Relaxed surfaces of CuZr2Hf2Au (P4/mmm)

Miller indices refer to the conventional cell with roughly a = 3.2 Å, c = 11.4 Å. A slab's termination, or an adsorbate's site, needn't be the most stable one. Unless it was free, the lattice is the bulk crystal's, which may come from another functional.

A (001) slab (2 Au, 2 Cu, 4 Hf and 4 Zr atoms), relaxed in r2SCAN:
12
Lattice="4.5715 0 0 0 4.5715 0 0 0 26.3957" pbc="T T F"
Au 2.286 0 7.709
Hf 0 0 9.404
Hf 2.286 2.286 9.404
Zr 0 2.286 11.426
Zr 2.286 0 11.522
Cu 0 0 13.198
Cu 2.286 2.286 13.198
Zr 0 2.286 14.874
Zr 2.286 0 14.969
Hf 0 0 16.991
Hf 2.286 2.286 16.991
Au 0 2.286 18.687

A (001) slab (1 Au, 1 Cu, 2 Hf and 2 Zr atoms), relaxed in r2SCAN with the first 2 atoms held:
6
Lattice="3.2326 0 0 0 3.2326 0 0 0 24.5205" pbc="T T F"
Zr 1.616 1.616 11.47
Cu 0 0 13.198
Au 1.616 1.616 7.664
Hf 0 0 9.35
Zr 1.616 1.616 14.903
Hf 0 0 16.889

A (103) slab (5 Au, 5 Cu, 10 Hf and 10 Zr atoms), relaxed in r2SCAN:
30
Lattice="3.2326 0 0 0 14.9636 0 0 0 25.07" pbc="T T F"
Zr 1.616 0.348 7.59
Hf 0 3.018 7.585
Hf 0 7.908 7.66
Zr 1.616 10.552 7.688
Au 1.616 5.49 7.752
Cu 0 12.941 7.856
Au 1.616 3.173 9.921
Cu 0 10.706 9.903
Zr 1.616 13.114 10.029
Hf 0 0.786 10.116
Hf 0 5.757 10.105
Zr 1.616 8.394 10.202
Zr 1.616 11.023 12.379
Au 1.616 1.197 12.535
Hf 0 3.678 12.459
Cu 0 8.679 12.535
Hf 0 13.679 12.611
Zr 1.616 6.334 12.691
Zr 1.616 8.963 14.868
Hf 0 1.608 14.954
Zr 1.616 4.243 15.041
Hf 0 11.6 14.965
Au 1.616 14.184 15.149
Cu 0 6.651 15.167
Cu 0 4.416 17.214
Au 1.616 11.867 17.318
Zr 1.616 6.806 17.381
Hf 0 9.449 17.41
Zr 1.616 2.045 17.48
Hf 0 14.339 17.485

A (110) slab (5 Au, 5 Cu, 10 Hf and 10 Zr atoms), relaxed in r2SCAN:
30
Lattice="4.5715 0 0 0 11.3957 0 0 0 24.1431" pbc="T T F"
Zr 0 1.693 7.58
Hf 2.286 3.933 7.589
Au 0 5.698 7.577
Hf 2.286 7.463 7.589
Zr 0 9.702 7.58
Cu 2.286 0 7.71
Cu 0 0 9.722
Zr 2.286 1.727 9.785
Hf 0 3.799 9.773
Au 2.286 5.698 9.806
Hf 0 7.597 9.773
Zr 2.286 9.669 9.785
Cu 2.286 0 12.072
Zr 0 1.719 12.072
Hf 2.286 3.818 12.072
Au 0 5.698 12.072
Hf 2.286 7.578 12.072
Zr 0 9.676 12.072
Au 2.286 5.698 14.338
Cu 0 0 14.421
Zr 2.286 1.727 14.358
Hf 0 3.799 14.37
Hf 0 7.597 14.37
Zr 2.286 9.669 14.358
Cu 2.286 0 16.433
Zr 0 1.693 16.563
Hf 2.286 3.933 16.554
Au 0 5.698 16.566
Hf 2.286 7.463 16.554
Zr 0 9.702 16.563

A (102) slab (10 Au, 10 Cu, 20 Hf and 20 Zr atoms), relaxed in r2SCAN:
60
Lattice="3.2326 0 0 0 26.2038 0 0 0 29.058" pbc="T T F"
Cu 0 0.311 7.788
Zr 1.616 10.706 8.208
Zr 1.616 24.046 8.249
Hf 0 8.124 8.425
Hf 0 21.44 8.545
Au 1.616 5.763 8.952
Au 1.616 19.061 9.051
Hf 0 3.271 9.209
Hf 0 16.589 9.352
Zr 1.616 13.927 9.76
Zr 1.616 0.726 9.86
Cu 0 11.601 10.25
Cu 0 24.509 10.488
Zr 1.616 9.146 10.846
Zr 1.616 22.284 10.986
Hf 0 6.534 11.211
Hf 0 19.684 11.325
Au 1.616 4.009 11.483
Au 1.616 17.157 11.652
Hf 0 14.833 12.194
Hf 0 1.759 12.254
Zr 1.616 12.217 12.518
Zr 1.616 25.352 12.667
Cu 0 9.932 13.053
Cu 0 23.08 13.149
Zr 1.616 7.608 13.63
Zr 1.616 20.737 13.757
Hf 0 4.973 13.941
Hf 0 18.109 14.071
Au 1.616 2.563 14.529
Au 1.616 15.665 14.529
Hf 0 13.221 14.987
Hf 0 0.153 15.117
Zr 1.616 10.593 15.301
Zr 1.616 23.722 15.428
Cu 0 8.25 15.909
Cu 0 21.399 16.005
Zr 1.616 5.978 16.391
Zr 1.616 19.114 16.54
Hf 0 3.368 16.804
Hf 0 16.497 16.864
Au 1.616 14.173 17.406
Au 1.616 1.117 17.575
Hf 0 11.646 17.733
Hf 0 24.796 17.847
Zr 1.616 9.046 18.072
Zr 1.616 22.184 18.213
Cu 0 6.822 18.57
Cu 0 19.729 18.808
Zr 1.616 4.401 19.198
Zr 1.616 17.404 19.298
Hf 0 14.741 19.706
Hf 0 1.856 19.849
Au 1.616 12.269 20.007
Au 1.616 25.567 20.106
Hf 0 9.89 20.513
Hf 0 23.206 20.633
Zr 1.616 7.284 20.809
Zr 1.616 20.624 20.85
Cu 0 4.815 21.27
